Relaxed crystal structures

TiTa2C2 (C2/c), relaxed in r2SCAN:
{"group": "C2/c", "cell": {"a": 5.364, "b": 9.334, "c": 5.376, "beta": 109.68}, "sites": [["Ti", "4e", 0, 0.0713, 0.25], ["Ta", "4e", 0, 0.4284, 0.25], ["Ta", "4e", 0, 0.7524, 0.25], ["C", "8f", 0.2478, 0.0827, 0.0014]]}

Ta4Pt2C3 (P-3m1), relaxed in r2SCAN:
{"group": "P-3m1", "cell": {"a": 3.111, "c": 14.056}, "sites": [["C", "1a", 0, 0, 0], ["Ta", "2d", "1/3", "2/3", 0.0951], ["C", "2d", "2/3", "1/3", 0.1868], ["Ta", "2c", 0, 0, 0.273], ["Pt", "2d", "1/3", "2/3", 0.4191]]}

Ta4Pt4C3 (P-3m1), no spin, relaxed in r2SCAN:
{"group": "P-3m1", "cell": {"a": 3.073, "c": 18.367}, "sites": [["C", "1a", 0, 0, 0], ["Ta", "2d", "1/3", "2/3", 0.0733], ["C", "2d", "2/3", "1/3", 0.1441], ["Ta", "2c", 0, 0, 0.2105], ["Pt", "2d", "1/3", "2/3", 0.3247], ["Pt", "2d", "2/3", "1/3", 0.4442]]}

Ta6B4C5 (P-3m1), relaxed in r2SCAN:
{"group": "P-3m1", "cell": {"a": 3.116, "c": 18.516}, "sites": [["C", "1a", 0, 0, 0], ["Ta", "2d", "1/3", "2/3", 0.068], ["C", "2d", "2/3", "1/3", 0.1406], ["Ta", "2c", 0, 0, 0.213], ["C", "2d", "1/3", "2/3", 0.2791], ["Ta", "2d", "2/3", "1/3", 0.3493], ["B", "2d", "1/3", "2/3", 0.4342], ["B", "2c", 0, 0, 0.4469]]}

Ta6B4C5 (C2/m), no spin, relaxed in r2SCAN:
{"group": "C2/m", "cell": {"a": 5.407, "b": 3.126, "c": 18.193, "beta": 97.57}, "sites": [["Ta", "4i", 0.1001, 0, 0.2154], ["Ta", "4i", 0.3051, 0, 0.928], ["Ta", "4i", 0.4857, 0, 0.3592], ["B", "4i", 0.1166, 0, 0.5449], ["B", "4i", 0.2065, 0, 0.4515], ["C", "2a", 0, 0, 0], ["C", "4i", 0.2076, 0, 0.7118], ["C", "4i", 0.3973, 0, 0.1444]]}

Ta6B4C5 (C2/m), relaxed in r2SCAN:
{"group": "C2/m", "cell": {"a": 5.408, "b": 3.125, "c": 18.193, "beta": 97.56}, "sites": [["Ta", "4i", 0.0998, 0, 0.2154], ["Ta", "4i", 0.3049, 0, 0.928], ["Ta", "4i", 0.4861, 0, 0.3593], ["B", "4i", 0.1164, 0, 0.5449], ["B", "4i", 0.2067, 0, 0.4516], ["C", "2a", 0, 0, 0], ["C", "4i", 0.2075, 0, 0.7118], ["C", "4i", 0.3973, 0, 0.1444]]}

Ta6B4C5 (C2/m), relaxed in PBEsol:
{"group": "C2/m", "cell": {"a": 5.386, "b": 3.111, "c": 18.092, "beta": 97.61}, "sites": [["Ta", "4i", 0.0994, 0, 0.2154], ["Ta", "4i", 0.3038, 0, 0.928], ["Ta", "4i", 0.4881, 0, 0.3592], ["B", "4i", 0.1161, 0, 0.5451], ["B", "4i", 0.2077, 0, 0.4518], ["C", "2a", 0, 0, 0], ["C", "4i", 0.2064, 0, 0.7116], ["C", "4i", 0.3977, 0, 0.1444]]}

Ta4Si2C3 (P-3m1), relaxed in r2SCAN:
{"group": "P-3m1", "cell": {"a": 3.137, "c": 13.464}, "sites": [["C", "1a", 0, 0, 0], ["Ta", "2d", "1/3", "2/3", 0.0989], ["C", "2d", "2/3", "1/3", 0.1931], ["Ta", "2c", 0, 0, 0.2818], ["Si", "2d", "1/3", "2/3", 0.4354]]}

Ta6B4C5 (C2/m), relaxed in r2SCAN:
{"group": "C2/m", "cell": {"a": 5.371, "b": 3.112, "c": 18.398, "beta": 97.79}, "sites": [["C", "2a", 0, 0, 0], ["Ta", "4i", 0.3692, 0, 0.0727], ["C", "4i", 0.7327, 0, 0.1419], ["Ta", "4i", 0.0967, 0, 0.2152], ["C", "4i", 0.7906, 0, 0.2906], ["Ta", "4i", 0.4827, 0, 0.3606], ["B", "4i", 0.2039, 0, 0.4506], ["B", "4i", 0.8821, 0, 0.4563]]}

Ta7B4C6 (C2/m), no spin, relaxed in r2SCAN:
{"group": "C2/m", "cell": {"a": 5.417, "b": 3.131, "c": 20.602, "beta": 91.63}, "sites": [["Ta", "2a", 0, 0, 0], ["C", "4i", 0.6731, 0, 0.0626], ["Ta", "4i", 0.345, 0, 0.1256], ["C", "4i", 0.0206, 0, 0.1892], ["Ta", "4i", 0.6976, 0, 0.2512], ["C", "4i", 0.3655, 0, 0.3147], ["Ta", "4i", 0.035, 0, 0.3767], ["B", "4i", 0.7234, 0, 0.4576], ["B", "4i", 0.399, 0, 0.4607]]}

Ta6B4C5 (C2/m), no spin, relaxed in r2SCAN:
{"group": "C2/m", "cell": {"a": 5.385, "b": 3.113, "c": 18.405, "beta": 91.72}, "sites": [["C", "2a", 0, 0, 0], ["Ta", "4i", 0.3414, 0, 0.0727], ["C", "4i", 0.6812, 0, 0.1416], ["Ta", "4i", 0.0213, 0, 0.2094], ["C", "4i", 0.3627, 0, 0.2882], ["Ta", "4i", 0.0359, 0, 0.3633], ["B", "4i", 0.7232, 0, 0.4521], ["B", "4i", 0.3977, 0, 0.4554]]}
